Relaxed structures: amorphous Al0.7In0.3O1.5 on GaN

The learned potential PET-MAD made the insulator by melting and quenching. DFT then relaxed each cell, the stacks only partly.

A periodic stack with two interfaces, and hydrogen caps where the channel is cut (Al35Ga120H18In15N120O84), relaxed in r2SCAN:
392
Lattice="9.5674 5.5237 0 -9.5674 5.5237 0 0 0 46.4004" pbc="T T T"
Ga -1.625 2.774 0.032
Ga 1.545 2.813 0
Ga -3.224 5.506 0.053
Ga -0.027 5.568 0.055
Ga 3.166 5.569 0.055
Ga -1.58 8.305 0.07
Ga 4.773 8.286 0.076
N -0.03 1.865 0.64
N 3.164 1.896 0.611
N -1.606 4.626 0.648
N 4.743 4.598 0.619
N -7.952 4.662 0.628
N 0.042 7.416 0.625
N -4.804 4.598 0.692
N 7.995 4.619 0.66
N 1.57 4.657 0.673
N -3.194 7.357 0.657
N 3.177 7.4 0.668
N 6.362 7.354 0.662
Ga -0.004 1.841 2.589
Ga 3.187 1.852 2.575
Ga -7.97 4.611 2.578
Ga -4.79 4.603 2.619
Ga -1.596 4.605 2.604
Ga 1.593 4.609 2.608
Ga 4.778 4.599 2.579
Ga 7.979 4.61 2.595
Ga -3.193 7.364 2.601
Ga 0.012 7.376 2.589
Ga 3.184 7.372 2.607
Ga 6.376 7.359 2.602
N 0 0 3.237
N -4.784 2.762 3.237
N -1.595 2.762 3.237
N 1.595 2.762 3.237
N 4.784 2.762 3.237
N -6.378 5.524 3.237
N -3.189 5.524 3.237
N 0 5.524 3.237
N 3.189 5.524 3.237
N 6.378 5.524 3.237
N -1.595 8.286 3.237
N 1.595 8.286 3.237
Ga 0 0 5.194
Ga -4.784 2.762 5.194
Ga -1.595 2.762 5.194
Ga 1.595 2.762 5.194
Ga 4.784 2.762 5.194
Ga -6.378 5.524 5.194
Ga -3.189 5.524 5.194
Ga 0 5.524 5.194
Ga 3.189 5.524 5.194
Ga 6.378 5.524 5.194
Ga -1.595 8.286 5.194
Ga 1.595 8.286 5.194
N -3.189 1.841 5.835
N 0 1.841 5.835
N 3.189 1.841 5.835
N -7.973 4.603 5.835
N -4.784 4.603 5.835
N -1.595 4.603 5.835
N 1.595 4.603 5.835
N 4.784 4.603 5.835
N 7.973 4.603 5.835
N -3.189 7.365 5.835
N 0 7.365 5.835
N 3.189 7.365 5.835
Ga -3.189 1.841 7.792
Ga 0 1.841 7.792
Ga 3.189 1.841 7.792
Ga -7.973 4.603 7.792
Ga -4.784 4.603 7.792
Ga -1.595 4.603 7.792
Ga 1.595 4.603 7.792
Ga 4.784 4.603 7.792
Ga 7.973 4.603 7.792
Ga -3.189 7.365 7.792
Ga 0 7.365 7.792
Ga 3.189 7.365 7.792
N 0 0 8.432
N -4.784 2.762 8.432
N -1.595 2.762 8.432
N 1.595 2.762 8.432
N 4.784 2.762 8.432
N -6.378 5.524 8.432
N -3.189 5.524 8.432
N 0 5.524 8.432
N 3.189 5.524 8.432
N 6.378 5.524 8.432
N -1.595 8.286 8.432
N 1.595 8.286 8.432
Ga 0 0 10.389
Ga -4.784 2.762 10.389
Ga -1.595 2.762 10.389
Ga 1.595 2.762 10.389
Ga 4.784 2.762 10.389
Ga -6.378 5.524 10.389
Ga -3.189 5.524 10.389
Ga 0 5.524 10.389
Ga 3.189 5.524 10.389
Ga 6.378 5.524 10.389
Ga -1.595 8.286 10.389
Ga 1.595 8.286 10.389
N -3.189 1.841 11.029
N 0 1.841 11.029
N 3.189 1.841 11.029
N -7.973 4.603 11.029
N -4.784 4.603 11.029
N -1.595 4.603 11.029
N 1.595 4.603 11.029
N 4.784 4.603 11.029
N 7.973 4.603 11.029
N -3.189 7.365 11.029
N 0 7.365 11.029
N 3.189 7.365 11.029
H -3.189 1.841 12.049
H 0 1.841 12.049
H 3.189 1.841 12.049
H -7.973 4.603 12.049
H -1.595 4.603 12.049
H 4.784 4.603 12.049
H -3.189 7.365 12.049
H 0 7.365 12.049
H 3.189 7.365 12.049
H -3.189 1.841 16.009
H 0 1.841 16.009
H 3.189 1.841 16.009
H -7.973 4.603 16.009
H -1.595 4.603 16.009
H 4.784 4.603 16.009
H -3.189 7.365 16.009
H 0 7.365 16.009
H 3.189 7.365 16.009
N -3.189 1.841 17.029
N 0 1.841 17.029
N 3.189 1.841 17.029
N -7.973 4.603 17.029
N -4.784 4.603 17.029
N -1.595 4.603 17.029
N 1.595 4.603 17.029
N 4.784 4.603 17.029
N 7.973 4.603 17.029
N -3.189 7.365 17.029
N 0 7.365 17.029
N 3.189 7.365 17.029
Ga 0 0 17.669
Ga -4.784 2.762 17.669
Ga -1.595 2.762 17.669
Ga 1.595 2.762 17.669
Ga 4.784 2.762 17.669
Ga -6.378 5.524 17.669
Ga -3.189 5.524 17.669
Ga 0 5.524 17.669
Ga 3.189 5.524 17.669
Ga 6.378 5.524 17.669
Ga -1.595 8.286 17.669
Ga 1.595 8.286 17.669
N 0 0 19.626
N -4.784 2.762 19.626
N -1.595 2.762 19.626
N 1.595 2.762 19.626
N 4.784 2.762 19.626
N -6.378 5.524 19.626
N -3.189 5.524 19.626
N 0 5.524 19.626
N 3.189 5.524 19.626
N 6.378 5.524 19.626
N -1.595 8.286 19.626
N 1.595 8.286 19.626
Ga -3.189 1.841 20.266
Ga 0 1.841 20.266
Ga 3.189 1.841 20.266
Ga -7.973 4.603 20.266
Ga -4.784 4.603 20.266
Ga -1.595 4.603 20.266
Ga 1.595 4.603 20.266
Ga 4.784 4.603 20.266
Ga 7.973 4.603 20.266
Ga -3.189 7.365 20.266
Ga 0 7.365 20.266
Ga 3.189 7.365 20.266
N -3.189 1.841 22.223
N 0 1.841 22.223
N 3.189 1.841 22.223
N -7.973 4.603 22.223
N -4.784 4.603 22.223
N -1.595 4.603 22.223
N 1.595 4.603 22.223
N 4.784 4.603 22.223
N 7.973 4.603 22.223
N -3.189 7.365 22.223
N 0 7.365 22.223
N 3.189 7.365 22.223
Ga 0 0 22.863
Ga -4.784 2.762 22.863
Ga -1.595 2.762 22.863
Ga 1.595 2.762 22.863
Ga 4.784 2.762 22.863
Ga -6.378 5.524 22.863
Ga -3.189 5.524 22.863
Ga 0 5.524 22.863
Ga 3.189 5.524 22.863
Ga 6.378 5.524 22.863
Ga -1.595 8.286 22.863
Ga 1.595 8.286 22.863
N 0 0 24.82
N -4.784 2.762 24.82
N -1.595 2.762 24.82
N 1.595 2.762 24.82
N 4.784 2.762 24.82
N -6.378 5.524 24.82
N -3.189 5.524 24.82
N 0 5.524 24.82
N 3.189 5.524 24.82
N 6.378 5.524 24.82
N -1.595 8.286 24.82
N 1.595 8.286 24.82
Ga -1.594 4.603 25.4
Ga 1.602 4.597 25.445
Ga -3.181 7.373 25.445
Ga -0.007 7.365 25.445
Ga 0.015 1.832 25.465
Ga -7.979 4.612 25.512
Ga -4.795 4.595 25.488
Ga 4.783 4.599 25.482
Ga 7.973 4.611 25.512
Ga -6.371 7.357 25.466
Ga 3.193 7.363 25.462
Ga 6.357 7.357 25.456
N -1.594 4.573 27.309
N 0.043 1.828 27.421
N 1.611 4.566 27.381
N 4.765 4.558 27.443
N -6.345 7.327 27.41
N -0.027 7.326 27.379
N 3.194 7.344 27.385
N 6.334 7.332 27.382
N -3.152 7.368 27.378
N -4.798 4.588 27.465
N 7.965 4.614 27.494
N 1.575 10.134 27.493
Ga -1.609 2.717 27.86
Ga -3.17 5.508 27.921
Ga -0.001 5.479 27.926
Ga 1.652 2.726 28.037
Ga 3.18 5.522 28.035
Ga -4.748 8.239 28.045
Ga 1.591 8.234 28.014
Ga -6.384 5.517 28.138
Ga 6.323 5.514 28.12
Ga -1.571 8.28 28.066
Ga 4.766 8.253 28.141
Ga -0.017 0.029 28.209
O -1.789 2.87 29.667
O -2.751 5.617 29.734
O 0.009 4.978 29.751
O 1.406 8.055 29.775
O 2.084 2.845 29.903
O 2.923 5.44 29.873
O 6.028 5.682 29.924
O -4.562 7.811 29.867
O 4.508 8.206 29.946
O -0.283 0.33 30.017
O -6.424 5.733 30.023
O -1.57 8.16 29.977
Al -1.587 4.454 30.368
Al 1.577 4.479 30.453
Al -3.023 7.18 30.585
Al -6.158 7.382 30.758
Al 0.084 8.312 30.841
In -2.185 1.34 30.974
In -6.268 3.937 31.188
In 4.323 6.339 31.189
Al -9.248 5.646 31.695
O 1.07 9.604 31.741
O -1.852 3.938 31.99
O 1.19 4.586 32.116
O -2.966 6.6 32.206
O -0.227 7.41 32.267
O -5.627 7.744 32.329
O 3.153 7.683 32.367
O 1.254 1.296 32.51
O -4.67 4.415 32.503
O 8.301 5.681 32.475
O 5.927 6.807 32.568
O 3.926 4.863 32.758
Al -3.037 4.921 33.024
Al 4.73 3.369 33.333
O 6.444 3.87 33.349
Al 2.342 4.751 33.416
In -0.324 3.941 33.451
Al 6.872 5.599 33.547
In 1.342 8.048 33.533
In -1.816 7.685 33.689
In 4.548 8.395 33.926
O -1.446 5.517 34.016
Al 1.108 1.688 34.181
O 1.701 3.39 34.376
O 1.848 6.089 34.394
O 2.64 9.447 34.385
O -0.604 2.17 34.505
O -3.097 3.638 34.508
O -0.214 8.212 34.931
O 4.335 3.349 35.078
O -3.294 6.943 35.102
O 6.816 6.248 35.187
O -7.545 6.519 35.541
Al -2.095 2.447 35.579
O 3.938 7.32 35.65
Al -7.179 4.766 35.877
Al 2.589 6.24 35.947
In -2.059 5.52 36.001
Al -4.013 8.124 36.161
In 2.721 2.847 36.327
O 0.855 9.88 36.623
O -1.184 3.717 36.71
Al 0.162 8.182 36.681
O -2.958 9.288 36.78
O -5.792 4.305 36.935
Al 6.575 5.484 36.858
O -3.296 2.594 37
O 2.26 4.753 36.961
O -1.021 6.881 37.115
O 1.642 7.157 37.13
O -5.216 7.236 37.248
Al 4.57 7.883 37.23
O 4.961 5.952 37.54
O 8.084 6.047 37.576
O -3.234 5.234 37.799
Al -4.947 5.568 37.836
Al -0.13 10.597 37.912
Al -2.389 3.667 38.042
Al 1.654 5.771 38.335
O -0.404 8.838 38.505
Al -1.004 7.137 38.826
O 4.479 7.889 39.048
O -8.602 5.501 39.237
O 0.215 5.924 39.35
Al 4.601 6.064 39.258
O -5.337 5.295 39.584
O 2.897 5.707 39.573
O -2.37 3.675 39.78
O 2.064 2.796 40.017
O 1.628 8.174 39.952
O -2.272 7.111 40.063
O 5.876 5.555 40.241
Al 0.61 9.568 40.175
In -6.958 6.442 40.514
In 3.496 8.847 40.549
In -3.486 5.516 40.849
O -0.985 9.625 40.932
In 1.503 6.467 41.115
Al -2.041 2.828 41.259
Al 7.148 5.17 41.278
Al 1.24 3.19 41.475
O -7.592 4.6 41.486
Al -1.795 8.054 41.505
O -1.858 1.186 41.933
O -0.486 3.381 41.862
O -5.158 6.116 42.053
O -3.353 3.667 42.171
O -0.251 7.307 42.193
O 3.228 7.467 42.156
O 1.718 4.724 42.275
O -2.937 9.259 42.26
O 1.468 1.61 42.393
O -2.656 6.674 42.695
In -0.384 1.854 43.436
In -7.652 5.152 43.45
Al -1.113 6.764 43.613
Al -4.496 6.413 43.655
Al -3.373 3.53 43.909
Al 3.246 7.501 43.874
Al 1.451 4.825 43.979
Al -3.102 9.114 43.964
O -0.049 5.696 44.549
O -4.433 8.032 44.515
O 2.016 8.625 44.533
O 0.197 0.162 44.551
O -1.906 2.799 44.595
O 1.195 3.228 44.648
O -3.445 5.187 44.614
O 6.372 5.153 44.643
O -6.047 5.788 44.581
O 2.79 5.874 44.611
O -1.655 8.163 44.618
O 4.781 8.161 44.575
Ga 1.629 8.37 46.345
Ga 0.004 0.023 46.384
Ga 6.374 5.518 46.383
Ga -6.343 5.569 46.391
Ga -4.787 8.279 46.364

A periodic stack with two interfaces, and hydrogen caps where the channel is cut (Al35Ga120H18In15N120O84), relaxed in r2SCAN:
392
Lattice="9.5674 5.5237 0 -9.5674 5.5237 0 0 0 46.1215" pbc="T T T"
Ga 1.51 2.693 0.006
Ga -1.649 2.766 0.044
Ga -3.227 5.526 0.033
Ga 3.146 5.551 0.042
Ga -1.623 8.224 0.01
Ga -6.417 5.508 0.054
Ga 9.506 5.527 0.079
Ga -4.845 8.244 0.059
N 1.531 4.587 0.571
N -0.019 7.312 0.604
N 6.326 7.269 0.563
N 3.135 7.396 0.623
N -1.641 10.067 0.634
N -0.072 1.833 0.7
N 3.131 1.814 0.67
N -4.81 4.583 0.655
N -1.664 4.59 0.685
N 4.718 4.578 0.667
N -3.225 7.361 0.663
N 1.546 10.132 0.659
Ga -0.006 1.844 2.62
Ga 3.18 1.839 2.607
Ga -4.783 4.601 2.6
Ga -1.6 4.605 2.607
Ga 1.58 4.603 2.558
Ga 4.78 4.603 2.604
Ga 6.372 7.348 2.56
Ga -3.192 7.365 2.605
Ga 0.002 7.353 2.567
Ga 3.18 7.375 2.584
Ga -1.604 10.118 2.593
Ga 1.59 10.126 2.601
N 0 0 3.237
N -4.784 2.762 3.237
N -1.595 2.762 3.237
N 1.595 2.762 3.237
N 4.784 2.762 3.237
N -6.378 5.524 3.237
N -3.189 5.524 3.237
N 0 5.524 3.237
N 3.189 5.524 3.237
N 6.378 5.524 3.237
N -1.595 8.286 3.237
N 1.595 8.286 3.237
Ga 0 0 5.194
Ga -4.784 2.762 5.194
Ga -1.595 2.762 5.194
Ga 1.595 2.762 5.194
Ga 4.784 2.762 5.194
Ga -6.378 5.524 5.194
Ga -3.189 5.524 5.194
Ga 0 5.524 5.194
Ga 3.189 5.524 5.194
Ga 6.378 5.524 5.194
Ga -1.595 8.286 5.194
Ga 1.595 8.286 5.194
N -3.189 1.841 5.835
N 0 1.841 5.835
N 3.189 1.841 5.835
N -7.973 4.603 5.835
N -4.784 4.603 5.835
N -1.595 4.603 5.835
N 1.595 4.603 5.835
N 4.784 4.603 5.835
N 7.973 4.603 5.835
N -3.189 7.365 5.835
N 0 7.365 5.835
N 3.189 7.365 5.835
Ga -3.189 1.841 7.792
Ga 0 1.841 7.792
Ga 3.189 1.841 7.792
Ga -7.973 4.603 7.792
Ga -4.784 4.603 7.792
Ga -1.595 4.603 7.792
Ga 1.595 4.603 7.792
Ga 4.784 4.603 7.792
Ga 7.973 4.603 7.792
Ga -3.189 7.365 7.792
Ga 0 7.365 7.792
Ga 3.189 7.365 7.792
N 0 0 8.432
N -4.784 2.762 8.432
N -1.595 2.762 8.432
N 1.595 2.762 8.432
N 4.784 2.762 8.432
N -6.378 5.524 8.432
N -3.189 5.524 8.432
N 0 5.524 8.432
N 3.189 5.524 8.432
N 6.378 5.524 8.432
N -1.595 8.286 8.432
N 1.595 8.286 8.432
Ga 0 0 10.389
Ga -4.784 2.762 10.389
Ga -1.595 2.762 10.389
Ga 1.595 2.762 10.389
Ga 4.784 2.762 10.389
Ga -6.378 5.524 10.389
Ga -3.189 5.524 10.389
Ga 0 5.524 10.389
Ga 3.189 5.524 10.389
Ga 6.378 5.524 10.389
Ga -1.595 8.286 10.389
Ga 1.595 8.286 10.389
N -3.189 1.841 11.029
N 0 1.841 11.029
N 3.189 1.841 11.029
N -7.973 4.603 11.029
N -4.784 4.603 11.029
N -1.595 4.603 11.029
N 1.595 4.603 11.029
N 4.784 4.603 11.029
N 7.973 4.603 11.029
N -3.189 7.365 11.029
N 0 7.365 11.029
N 3.189 7.365 11.029
H -3.189 1.841 12.049
H 0 1.841 12.049
H 3.189 1.841 12.049
H -7.973 4.603 12.049
H -1.595 4.603 12.049
H 4.784 4.603 12.049
H -3.189 7.365 12.049
H 0 7.365 12.049
H 3.189 7.365 12.049
H -3.189 1.841 16.009
H 0 1.841 16.009
H 3.189 1.841 16.009
H -7.973 4.603 16.009
H -1.595 4.603 16.009
H 4.784 4.603 16.009
H -3.189 7.365 16.009
H 0 7.365 16.009
H 3.189 7.365 16.009
N -3.189 1.841 17.029
N 0 1.841 17.029
N 3.189 1.841 17.029
N -7.973 4.603 17.029
N -4.784 4.603 17.029
N -1.595 4.603 17.029
N 1.595 4.603 17.029
N 4.784 4.603 17.029
N 7.973 4.603 17.029
N -3.189 7.365 17.029
N 0 7.365 17.029
N 3.189 7.365 17.029
Ga 0 0 17.669
Ga -4.784 2.762 17.669
Ga -1.595 2.762 17.669
Ga 1.595 2.762 17.669
Ga 4.784 2.762 17.669
Ga -6.378 5.524 17.669
Ga -3.189 5.524 17.669
Ga 0 5.524 17.669
Ga 3.189 5.524 17.669
Ga 6.378 5.524 17.669
Ga -1.595 8.286 17.669
Ga 1.595 8.286 17.669
N 0 0 19.626
N -4.784 2.762 19.626
N -1.595 2.762 19.626
N 1.595 2.762 19.626
N 4.784 2.762 19.626
N -6.378 5.524 19.626
N -3.189 5.524 19.626
N 0 5.524 19.626
N 3.189 5.524 19.626
N 6.378 5.524 19.626
N -1.595 8.286 19.626
N 1.595 8.286 19.626
Ga -3.189 1.841 20.266
Ga 0 1.841 20.266
Ga 3.189 1.841 20.266
Ga -7.973 4.603 20.266
Ga -4.784 4.603 20.266
Ga -1.595 4.603 20.266
Ga 1.595 4.603 20.266
Ga 4.784 4.603 20.266
Ga 7.973 4.603 20.266
Ga -3.189 7.365 20.266
Ga 0 7.365 20.266
Ga 3.189 7.365 20.266
N -3.189 1.841 22.223
N 0 1.841 22.223
N 3.189 1.841 22.223
N -7.973 4.603 22.223
N -4.784 4.603 22.223
N -1.595 4.603 22.223
N 1.595 4.603 22.223
N 4.784 4.603 22.223
N 7.973 4.603 22.223
N -3.189 7.365 22.223
N 0 7.365 22.223
N 3.189 7.365 22.223
Ga 0 0 22.863
Ga -4.784 2.762 22.863
Ga -1.595 2.762 22.863
Ga 1.595 2.762 22.863
Ga 4.784 2.762 22.863
Ga -6.378 5.524 22.863
Ga -3.189 5.524 22.863
Ga 0 5.524 22.863
Ga 3.189 5.524 22.863
Ga 6.378 5.524 22.863
Ga -1.595 8.286 22.863
Ga 1.595 8.286 22.863
N 0 0 24.82
N -4.784 2.762 24.82
N -1.595 2.762 24.82
N 1.595 2.762 24.82
N 4.784 2.762 24.82
N -6.378 5.524 24.82
N -3.189 5.524 24.82
N 0 5.524 24.82
N 3.189 5.524 24.82
N 6.378 5.524 24.82
N -1.595 8.286 24.82
N 1.595 8.286 24.82
Ga -7.963 4.612 25.419
Ga -6.37 7.367 25.444
Ga 3.208 7.354 25.438
Ga -3.176 1.841 25.459
Ga 0.003 1.842 25.45
Ga -4.775 4.61 25.47
Ga -1.586 4.62 25.482
Ga 1.6 4.622 25.51
Ga 4.783 4.608 25.498
Ga -3.179 7.368 25.503
Ga -0.014 7.362 25.47
Ga -1.594 10.122 25.476
N -7.903 4.63 27.341
N 0.045 1.844 27.399
N -3.114 1.866 27.4
N -4.741 4.633 27.435
N -1.537 4.66 27.425
N -6.338 7.383 27.368
N 0.015 7.392 27.406
N 3.273 7.353 27.358
N -1.552 10.148 27.435
N 1.642 4.65 27.516
N 4.821 4.635 27.466
N -3.129 7.388 27.458
Ga 1.655 8.279 27.848
Ga -4.732 2.785 28.005
Ga -1.526 2.814 28.005
Ga 1.646 2.769 27.983
Ga -9.494 5.516 27.985
Ga -6.329 5.56 28.004
Ga 6.437 5.547 28.051
Ga -3.147 5.55 28.115
Ga -4.73 8.3 28.089
Ga 0.032 5.589 28.177
Ga 3.254 5.573 28.177
Ga -1.545 8.325 28.168
O 1.915 8.414 29.632
O -4.45 2.634 29.822
O -1.252 3.018 29.831
O -4.986 8.115 29.846
O 0.289 10.773 29.824
O 1.657 2.522 29.85
O -6.548 5.648 29.922
O 6.428 5.623 29.946
O -3.096 5.396 29.952
O 0.091 5.875 30.022
O 3.42 5.935 30.048
O -1.547 8.446 30.01
Al 1.783 9.976 30.414
Al -6.358 7.36 30.514
Al 5.013 6.535 30.591
Al 0.176 2.668 30.794
In -2.986 3.526 31.042
In 8.15 4.922 31.005
In -1.763 6.542 31.093
In 1.604 6.948 31.09
O -0.57 1.42 31.823
O 1.779 9.231 31.961
O 5.582 7.214 32.124
O 3.306 2.216 32.23
O 0.906 3.43 32.278
O -1.972 4.659 32.413
O -3.016 7.87 32.466
O -0.37 7.21 32.636
O 4.379 4.449 32.758
Al 2.538 4.057 32.883
O 2.002 5.832 32.858
Al -4.669 8.246 32.921
O -0.982 9.901 32.944
Al -0.018 2.276 33.27
Al -1.575 8.326 33.407
In 1.127 10.028 33.713
In 5.336 6.133 33.825
Al 0.726 6.52 33.936
Al -1.63 4.494 34.194
O -6.483 5.281 34.232
O 0.851 1.146 34.311
O -1.147 2.809 34.458
O -4.851 7.396 34.524
O 2.562 3.328 34.56
Al -6.733 7.012 34.736
O 1.215 8.056 34.671
O -0.309 5.458 34.796
O -3.204 5.09 34.859
O 7.235 6.015 34.992
O -2.076 7.995 35.055
In -5.086 4.119 35.25
O 5.077 4.662 35.334
Al -3.381 6.811 35.329
O 4.534 7.599 35.26
Al -0.64 0.838 35.45
O 0.026 10.206 35.76
Al 3.469 4.157 35.867
O 2.631 5.715 36.059
Al 1.063 8.855 36.241
Al 6.352 5.343 36.314
O -6.862 6.912 36.525
O 2.598 9.511 36.667
Al 3.847 6.862 36.754
O -0.819 1.491 37.106
O -3.169 6.85 37.101
O -4.697 4.828 37.32
O 0.297 7.679 37.312
In -1.669 8.216 37.279
Al -6.356 5.443 37.385
O 3.783 3.621 37.483
O 5.354 6.222 37.479
O 7.327 4.669 37.631
In 1.194 5.78 37.665
O 1.041 3.625 37.751
O -1.648 4.518 37.799
Al -0.651 3.119 37.895
Al 2.569 2.547 38.082
Al -3.169 5.344 38.083
O 2.868 7.197 38.142
Al 8.535 5.942 38.584
O -6.846 6.253 38.87
Al 5.709 5.303 38.986
O 0.28 10.475 39.219
O -0.617 2.18 39.449
O -1.603 7.995 39.441
O 5.523 3.599 39.745
O 7.137 6.043 39.71
O -3.449 6.042 39.777
O 2.591 3.182 39.913
O 4.185 5.779 39.902
O 1.098 6.341 39.857
Al 2.846 7.144 39.898
O -3.181 3.341 40.012
Al -7.658 5.166 39.98
In 0.146 8.523 40.245
O 2.257 8.946 40.179
Al -3.087 7.719 40.302
Al 3.975 4.104 40.43
Al -2.304 2.025 40.659
In 0.889 2.489 40.881
Al -3.436 4.713 40.998
O -7.803 6.186 41.433
Al 1.045 5.97 41.607
O 2.652 6.75 41.751
O -0.941 2.332 41.96
O -4.864 4.692 41.959
O -2.032 4.916 42.141
O 6.21 6.892 42.075
O -3.03 7.753 42.125
O -0.053 9.62 42.102
O 4.35 4.088 42.161
O 0.894 4.284 42.173
O -0.262 6.975 42.217
In 4.343 6.82 42.937
Al -0.845 3.875 43.101
Al 5.748 3.462 43.206
In -8.062 5.169 43.212
Al -1.981 6.36 43.257
Al -0.15 8.357 43.308
In 7.763 6.437 43.383
In 2.795 3.759 43.512
Al -4.796 4.675 43.649
O 6.36 4.96 44.158
O -0.618 5.33 44.238
O 1.421 2.544 44.296
O -1.635 2.791 44.343
O -4.854 2.955 44.254
O -6.312 5.362 44.32
O -3.412 5.638 44.303
O 3.23 5.636 44.318
O -1.615 7.952 44.261
O 1.287 8.611 44.265
O 4.611 2.793 44.362
O 9.383 5.59 44.362
Ga -0.103 5.469 46.025
Ga 6.31 5.376 46.07
Ga 1.537 8.309 46.075
Ga 4.748 8.27 46.109
